Relaxed structures: HfNI on MoTeSe

In the stack, the two sheets are strained by up to about 3% to share a cell.

The stack (Hf24I24Mo13N24Se13Te13), relaxed in r2SCAN+rVV10:
111
Lattice="12.5599 0 0 -6.2799 10.8772 0 0 0 28.0097" pbc="T T F"
Te 7.245 0.279 7.024
Te 3.866 1.118 7.022
Te 0.481 1.955 7.019
Te 9.66 2.789 7.023
Te 6.281 3.625 7.025
Te 2.898 4.463 7.023
Te -0.483 5.3 7.023
Te 8.698 6.134 7.021
Te 5.314 6.969 7.02
Te 1.931 7.808 7.022
Te -1.446 8.647 7.021
Te -4.829 9.483 7.017
Te 4.344 10.318 7.019
Mo 12.557 0 8.843
Mo 2.412 2.512 8.85
Mo 7.25 7.529 8.845
Mo 3.865 8.361 8.848
Mo -2.895 10.045 8.847
Mo 9.176 0.836 8.851
Mo 5.798 1.675 8.854
Mo -0.971 3.349 8.851
Mo 8.213 4.184 8.854
Mo 4.831 5.017 8.852
Mo 1.448 5.856 8.853
Mo -1.929 6.697 8.851
Mo 0.486 9.204 8.853
Se 7.246 0.277 10.444
Se 3.859 1.123 10.437
Se 0.473 1.952 10.431
Se 9.659 2.786 10.442
Se 6.283 3.627 10.445
Se 2.895 4.462 10.443
Se -0.484 5.301 10.445
Se 8.703 6.14 10.437
Se 5.322 6.968 10.433
Se 1.935 7.804 10.443
Se -1.446 8.653 10.439
Se -4.829 9.487 10.422
Se 4.347 10.31 10.429
I 7.638 1.986 14.044
I -1.779 3.799 14.047
I 4.496 3.794 14.046
I 1.357 5.61 14.043
I -1.786 7.414 14.05
I 1.356 9.237 14.046
I 4.501 0.161 14.053
I 10.78 0.18 14.062
I 1.367 1.982 14.059
I 7.628 5.606 14.052
I 4.488 7.427 14.058
I -4.925 9.23 14.071
Hf 2.404 0.17 16.266
Hf 8.683 0.171 16.263
Hf -0.737 1.983 16.264
Hf 5.544 1.983 16.262
Hf 2.404 3.795 16.261
Hf 8.683 3.795 16.262
Hf -0.737 5.608 16.26
Hf 5.543 5.608 16.263
Hf -3.877 7.42 16.264
Hf 2.403 7.422 16.261
Hf -0.736 9.234 16.262
Hf 5.543 9.234 16.266
N 0.31 0.171 16.682
N 6.59 0.171 16.679
N 3.453 1.983 16.68
N 9.729 1.985 16.679
N 0.311 3.797 16.677
N 6.59 3.794 16.678
N -2.831 5.607 16.679
N 3.449 5.608 16.678
N 0.31 7.421 16.677
N 6.589 7.42 16.681
N -2.828 9.233 16.68
N 3.448 9.235 16.679
N 2.404 0.17 18.423
N 8.684 0.17 18.422
N -0.737 1.984 18.423
N 5.543 1.983 18.422
N 2.403 3.796 18.422
N 8.682 3.796 18.422
N -0.737 5.609 18.421
N 5.543 5.607 18.422
N -3.877 7.421 18.423
N 2.403 7.421 18.422
N -0.736 9.235 18.422
N 5.543 9.234 18.423
Hf 0.31 0.171 18.837
Hf 6.59 0.17 18.837
Hf 3.45 1.983 18.837
Hf 9.729 1.983 18.837
Hf 0.31 3.796 18.836
Hf 6.59 3.795 18.837
Hf -2.83 5.608 18.837
Hf 3.45 5.608 18.836
Hf 0.31 7.421 18.836
Hf 6.589 7.421 18.837
Hf -2.829 9.234 18.837
Hf 3.449 9.234 18.837
I 4.497 0.17 21.049
I 10.777 0.17 21.048
I 1.357 1.983 21.048
I 7.637 1.983 21.049
I -1.783 3.796 21.049
I 4.497 3.796 21.049
I 1.357 5.608 21.048
I 7.637 5.608 21.049
I -1.783 7.422 21.048
I 4.497 7.422 21.048
I -4.923 9.234 21.049
I 1.357 9.234 21.048
